Relaxed structures from a DFT study of CH3N adsorbed on Si-terminated NiSi2(111)

They can include metastable forms and reference structures, such as a clean host or a free molecule. Learned potentials proposed many of the starting structures, and made any amorphous part.

A slab (CH3NNi36Si72), relaxed in rev-vdW-DF2 with the first 54 atoms held:
113
Lattice="11.5344 0 0 -5.7672 9.9891 0 0 0 27.5" pbc="T T F"
Si 0 2.22 6
Si 3.845 2.22 6
Si 7.69 2.22 6
Si -1.922 5.55 6
Si 1.922 5.55 6
Si 5.767 5.55 6
Si -3.845 8.879 6
Si 0 8.879 6
Si 3.845 8.879 6
Ni 1.922 1.11 6.785
Ni 5.767 1.11 6.785
Ni 9.612 1.11 6.785
Ni 0 4.44 6.785
Ni 3.845 4.44 6.785
Ni 7.69 4.44 6.785
Ni -1.922 7.769 6.785
Ni 1.922 7.769 6.785
Ni 5.767 7.769 6.785
Si 0 0 7.57
Si 3.845 0 7.57
Si 7.69 0 7.57
Si -1.922 3.33 7.57
Si 1.922 3.33 7.57
Si 5.767 3.33 7.57
Si -3.845 6.659 7.57
Si 0 6.659 7.57
Si 3.845 6.659 7.57
Si 1.922 1.11 9.139
Si 5.767 1.11 9.139
Si 9.612 1.11 9.139
Si 0 4.44 9.139
Si 3.845 4.44 9.139
Si 7.69 4.44 9.139
Si -1.922 7.769 9.139
Si 1.922 7.769 9.139
Si 5.767 7.769 9.139
Ni 0 0 9.924
Ni 3.845 0 9.924
Ni 7.69 0 9.924
Ni -1.922 3.33 9.924
Ni 1.922 3.33 9.924
Ni 5.767 3.33 9.924
Ni -3.845 6.659 9.924
Ni 0 6.659 9.924
Ni 3.845 6.659 9.924
Si 0 2.22 10.709
Si 3.845 2.22 10.709
Si 7.69 2.22 10.709
Si -1.922 5.55 10.709
Si 1.922 5.55 10.709
Si 5.767 5.55 10.709
Si -3.845 8.879 10.709
Si 0 8.879 10.709
Si 3.845 8.879 10.709
Si -1.894 3.314 12.265
Si 1.968 3.318 12.274
Si 5.799 3.335 12.278
Si 0.027 6.643 12.274
Si 3.87 6.646 12.267
Si 7.701 6.63 12.278
Si -5.734 9.957 12.274
Si -1.883 9.967 12.277
Si 1.95 9.975 12.274
Ni 0.036 2.2 13.036
Ni 3.898 2.21 13.05
Ni 7.727 2.213 13.061
Ni -1.898 5.522 13.06
Ni 1.955 5.537 13.054
Ni 5.767 5.551 13.125
Ni -3.809 8.84 13.05
Ni 0.041 8.857 13.069
Ni 3.873 8.859 13.055
Si 1.98 1.078 13.785
Si 5.812 1.098 13.85
Si 9.645 1.09 13.845
Si 0.034 4.423 13.843
Si -1.889 7.738 13.85
Si 3.849 4.408 13.93
Si 7.703 4.433 13.87
Si 1.972 7.742 13.872
Si 5.797 7.783 13.931
Si 0.063 2.185 15.348
Si 3.933 2.209 15.444
Si 7.76 2.225 15.443
Si -1.892 5.488 15.442
Si 1.956 5.535 15.445
Si -3.791 8.812 15.445
Si 0.054 8.85 15.436
Si 3.878 8.86 15.446
Si 5.759 5.555 15.524
Ni 2.072 1.026 16.017
Ni 5.87 1.096 16.147
Ni 9.692 1.111 16.147
Ni 0.039 4.374 16.145
Ni -1.858 7.689 16.147
Ni 7.692 4.439 16.175
Ni 1.955 7.752 16.173
Ni 3.818 4.388 16.266
Ni 5.8 7.818 16.266
Si -1.901 3.32 16.919
Si 5.794 3.303 16.923
Si 0.055 6.593 16.874
Si 3.865 6.649 16.938
Si -3.807 6.652 16.923
Si -1.775 9.905 16.856
Si 2.01 9.977 16.874
Si 0.123 0.267 17.074
Si 1.759 3.1 17.064
N 1.283 1.492 17.909
C 1.901 1.147 19.209
H 2.006 0.057 19.324
H 2.899 1.599 19.308
H 1.261 1.525 20.023

A slab (CH3NNi36Si72), relaxed in rev-vdW-DF2 with the first 54 atoms held:
113
Lattice="11.5344 0 0 -5.7672 9.9891 0 0 0 27.5" pbc="T T F"
Si 0 2.22 6
Si 3.845 2.22 6
Si 7.69 2.22 6
Si -1.922 5.55 6
Si 1.922 5.55 6
Si 5.767 5.55 6
Si -3.845 8.879 6
Si 0 8.879 6
Si 3.845 8.879 6
Ni 1.922 1.11 6.785
Ni 5.767 1.11 6.785
Ni 9.612 1.11 6.785
Ni 0 4.44 6.785
Ni 3.845 4.44 6.785
Ni 7.69 4.44 6.785
Ni -1.922 7.769 6.785
Ni 1.922 7.769 6.785
Ni 5.767 7.769 6.785
Si 0 0 7.57
Si 3.845 0 7.57
Si 7.69 0 7.57
Si -1.922 3.33 7.57
Si 1.922 3.33 7.57
Si 5.767 3.33 7.57
Si -3.845 6.659 7.57
Si 0 6.659 7.57
Si 3.845 6.659 7.57
Si 1.922 1.11 9.139
Si 5.767 1.11 9.139
Si 9.612 1.11 9.139
Si 0 4.44 9.139
Si 3.845 4.44 9.139
Si 7.69 4.44 9.139
Si -1.922 7.769 9.139
Si 1.922 7.769 9.139
Si 5.767 7.769 9.139
Ni 0 0 9.924
Ni 3.845 0 9.924
Ni 7.69 0 9.924
Ni -1.922 3.33 9.924
Ni 1.922 3.33 9.924
Ni 5.767 3.33 9.924
Ni -3.845 6.659 9.924
Ni 0 6.659 9.924
Ni 3.845 6.659 9.924
Si 0 2.22 10.709
Si 3.845 2.22 10.709
Si 7.69 2.22 10.709
Si -1.922 5.55 10.709
Si 1.922 5.55 10.709
Si 5.767 5.55 10.709
Si -3.845 8.879 10.709
Si 0 8.879 10.709
Si 3.845 8.879 10.709
Si -1.893 3.317 12.269
Si 1.958 3.314 12.277
Si 5.798 3.317 12.275
Si -3.818 6.647 12.277
Si 0.04 6.645 12.274
Si 3.882 6.64 12.276
Si -5.735 9.971 12.267
Si -1.888 9.975 12.271
Si 1.954 9.972 12.272
Ni 0.024 2.198 13.04
Ni 3.885 2.205 13.061
Ni 7.723 2.204 13.059
Ni -1.885 5.539 13.055
Ni 1.97 5.53 13.072
Ni 5.798 5.531 13.082
Ni -3.81 8.872 13.067
Ni 0.035 8.862 13.068
Ni 3.881 8.861 13.059
Si 9.645 1.087 13.848
Si 0.04 4.422 13.835
Si 7.733 4.426 13.846
Si 1.958 1.106 13.857
Si 5.801 1.094 13.857
Si 3.889 4.416 13.913
Si 1.962 7.748 13.861
Si -1.89 7.757 13.86
Si 5.804 7.756 13.861
Si -0.004 2.169 15.403
Si 3.903 2.198 15.445
Si 7.744 2.201 15.43
Si -1.85 5.544 15.436
Si 1.995 5.517 15.447
Si 3.897 8.84 15.441
Si 5.822 5.535 15.469
Si 0.053 8.848 15.45
Si -3.786 8.884 15.453
Ni 0.06 4.4 16.128
Ni 7.776 4.429 16.142
Ni 1.959 1.133 16.163
Ni 5.823 1.081 16.158
Ni 9.635 1.067 16.159
Ni 3.942 4.414 16.233
Ni 1.971 7.729 16.163
Ni -1.867 7.763 16.167
Ni 5.831 7.764 16.165
Si 0.055 0.007 16.894
Si -1.845 3.299 16.884
Si 5.897 3.294 16.891
Si -3.781 6.646 16.877
Si 0.047 6.619 16.921
Si -1.887 9.988 16.916
Si 1.963 9.951 16.867
Si 1.899 3.322 16.979
Si 3.895 6.663 16.956
N 2.94 4.094 18.06
H 3.99 2.567 19.163
C 3.575 3.59 19.264
H 4.394 4.258 19.575
H 2.834 3.57 20.082

A slab (CH3NNi36Si72), relaxed in rev-vdW-DF2 with the first 54 atoms held:
113
Lattice="11.5344 0 0 -5.7672 9.9891 0 0 0 27.5" pbc="T T F"
Si 0 2.22 6
Si 3.845 2.22 6
Si 7.69 2.22 6
Si -1.922 5.55 6
Si 1.922 5.55 6
Si 5.767 5.55 6
Si -3.845 8.879 6
Si 0 8.879 6
Si 3.845 8.879 6
Ni 1.922 1.11 6.785
Ni 5.767 1.11 6.785
Ni 9.612 1.11 6.785
Ni 0 4.44 6.785
Ni 3.845 4.44 6.785
Ni 7.69 4.44 6.785
Ni -1.922 7.769 6.785
Ni 1.922 7.769 6.785
Ni 5.767 7.769 6.785
Si 0 0 7.57
Si 3.845 0 7.57
Si 7.69 0 7.57
Si -1.922 3.33 7.57
Si 1.922 3.33 7.57
Si 5.767 3.33 7.57
Si -3.845 6.659 7.57
Si 0 6.659 7.57
Si 3.845 6.659 7.57
Si 1.922 1.11 9.139
Si 5.767 1.11 9.139
Si 9.612 1.11 9.139
Si 0 4.44 9.139
Si 3.845 4.44 9.139
Si 7.69 4.44 9.139
Si -1.922 7.769 9.139
Si 1.922 7.769 9.139
Si 5.767 7.769 9.139
Ni 0 0 9.924
Ni 3.845 0 9.924
Ni 7.69 0 9.924
Ni -1.922 3.33 9.924
Ni 1.922 3.33 9.924
Ni 5.767 3.33 9.924
Ni -3.845 6.659 9.924
Ni 0 6.659 9.924
Ni 3.845 6.659 9.924
Si 0 2.22 10.709
Si 3.845 2.22 10.709
Si 7.69 2.22 10.709
Si -1.922 5.55 10.709
Si 1.922 5.55 10.709
Si 5.767 5.55 10.709
Si -3.845 8.879 10.709
Si 0 8.879 10.709
Si 3.845 8.879 10.709
Si -1.907 3.324 12.273
Si 1.966 3.323 12.274
Si 5.796 3.298 12.269
Si 3.896 6.631 12.278
Si 7.697 6.629 12.278
Si 0.03 6.651 12.277
Si -5.738 9.972 12.264
Si -1.894 9.965 12.274
Si 1.955 9.966 12.273
Ni 0.03 2.211 13.035
Ni -1.908 5.548 13.049
Ni 3.878 2.192 13.054
Ni 7.718 2.195 13.055
Ni 1.972 5.545 13.05
Ni 5.799 5.485 13.124
Ni -3.829 8.858 13.057
Ni 0.033 8.868 13.067
Ni 3.893 8.86 13.06
Si 1.954 1.09 13.845
Si 9.647 1.09 13.848
Si 0.032 4.45 13.785
Si -1.9 7.756 13.85
Si 5.802 1.105 13.872
Si 3.852 4.394 13.931
Si 7.752 4.396 13.934
Si 5.801 7.721 13.867
Si 1.969 7.755 13.85
Si 0.05 2.199 15.349
Si 3.899 2.165 15.45
Si 7.738 2.166 15.446
Si -1.905 5.539 15.446
Si 2.009 5.541 15.447
Si -3.833 8.847 15.441
Si 0.051 8.845 15.434
Si 3.938 8.848 15.442
Si 5.816 5.451 15.526
Ni 0.051 4.522 16.013
Ni 1.935 1.086 16.147
Ni -1.912 7.773 16.144
Ni 2.017 7.776 16.144
Ni 5.819 1.051 16.171
Ni 9.704 1.088 16.151
Ni 5.82 7.681 16.172
Ni 3.842 4.349 16.264
Ni 7.796 4.349 16.264
Si 5.817 3.26 16.944
Si -3.784 6.603 16.921
Si 3.884 6.604 16.924
Si 0.051 6.741 16.862
Si -5.716 9.925 16.921
Si -1.906 9.981 16.876
Si 2.006 9.983 16.873
Si -1.582 3.216 17.07
Si 1.68 3.215 17.066
N 0.049 3.609 17.913
C 0.051 4.316 19.214
H -0.84 4.954 19.322
H 0.942 4.953 19.32
H 0.054 3.573 20.028

A slab (CH3NNi36Si72), relaxed in rev-vdW-DF2 with the first 54 atoms held:
113
Lattice="11.5344 0 0 -5.7672 9.9891 0 0 0 27.5" pbc="T T F"
Si 0 2.22 6
Si 3.845 2.22 6
Si 7.69 2.22 6
Si -1.922 5.55 6
Si 1.922 5.55 6
Si 5.767 5.55 6
Si -3.845 8.879 6
Si 0 8.879 6
Si 3.845 8.879 6
Ni 1.922 1.11 6.785
Ni 5.767 1.11 6.785
Ni 9.612 1.11 6.785
Ni 0 4.44 6.785
Ni 3.845 4.44 6.785
Ni 7.69 4.44 6.785
Ni -1.922 7.769 6.785
Ni 1.922 7.769 6.785
Ni 5.767 7.769 6.785
Si 0 0 7.57
Si 3.845 0 7.57
Si 7.69 0 7.57
Si -1.922 3.33 7.57
Si 1.922 3.33 7.57
Si 5.767 3.33 7.57
Si -3.845 6.659 7.57
Si 0 6.659 7.57
Si 3.845 6.659 7.57
Si 1.922 1.11 9.139
Si 5.767 1.11 9.139
Si 9.612 1.11 9.139
Si 0 4.44 9.139
Si 3.845 4.44 9.139
Si 7.69 4.44 9.139
Si -1.922 7.769 9.139
Si 1.922 7.769 9.139
Si 5.767 7.769 9.139
Ni 0 0 9.924
Ni 3.845 0 9.924
Ni 7.69 0 9.924
Ni -1.922 3.33 9.924
Ni 1.922 3.33 9.924
Ni 5.767 3.33 9.924
Ni -3.845 6.659 9.924
Ni 0 6.659 9.924
Ni 3.845 6.659 9.924
Si 0 2.22 10.709
Si 3.845 2.22 10.709
Si 7.69 2.22 10.709
Si -1.922 5.55 10.709
Si 1.922 5.55 10.709
Si 5.767 5.55 10.709
Si -3.845 8.879 10.709
Si 0 8.879 10.709
Si 3.845 8.879 10.709
Si -1.89 3.315 12.268
Si 1.953 3.313 12.272
Si 5.8 3.311 12.272
Si -3.814 6.637 12.273
Si 0.033 6.639 12.273
Si 3.877 6.639 12.281
Si -5.738 9.969 12.275
Si -1.891 9.969 12.28
Si 1.955 9.968 12.275
Ni 3.878 2.207 13.05
Ni 0.031 2.203 13.058
Ni 7.729 2.203 13.059
Ni -1.886 5.531 13.064
Ni 1.955 5.526 13.065
Ni 5.803 5.523 13.066
Ni -3.815 8.852 13.052
Ni 0.036 8.854 13.052
Ni 3.879 8.862 13.065
Si 1.965 1.086 13.834
Si 5.796 1.087 13.835
Si 9.649 1.092 13.863
Si 0.033 4.419 13.865
Si 3.88 4.415 13.863
Si 7.73 4.42 13.865
Si 1.957 7.747 13.86
Si 5.804 7.746 13.862
Si -1.886 7.758 13.854
Si 0.05 2.2 15.442
Si 7.751 2.2 15.442
Si -1.866 5.532 15.448
Si 3.902 2.176 15.457
Si 1.975 5.507 15.453
Si 5.827 5.506 15.455
Si -3.801 8.841 15.451
Si 0.065 8.843 15.454
Si 3.9 8.854 15.451
Ni 1.959 1.075 16.096
Ni 5.844 1.077 16.096
Ni -1.866 7.752 16.144
Ni 9.669 1.083 16.17
Ni 0.051 4.416 16.175
Ni 3.9 4.406 16.157
Ni 7.754 4.418 16.174
Ni 1.988 7.729 16.162
Ni 5.812 7.728 16.164
Si -1.867 3.301 16.875
Si 1.979 3.272 16.913
Si 5.822 3.274 16.919
Si 0.045 6.649 16.905
Si 3.897 6.618 16.871
Si -3.78 6.651 16.904
Si -5.699 9.962 16.895
Si 1.964 9.962 16.898
Si -1.868 9.943 17.015
N 3.966 0.222 18.623
H 3.03 1.996 19.29
H 4.805 2.044 19.272
C 3.936 1.365 19.458
H 3.957 1.088 20.525
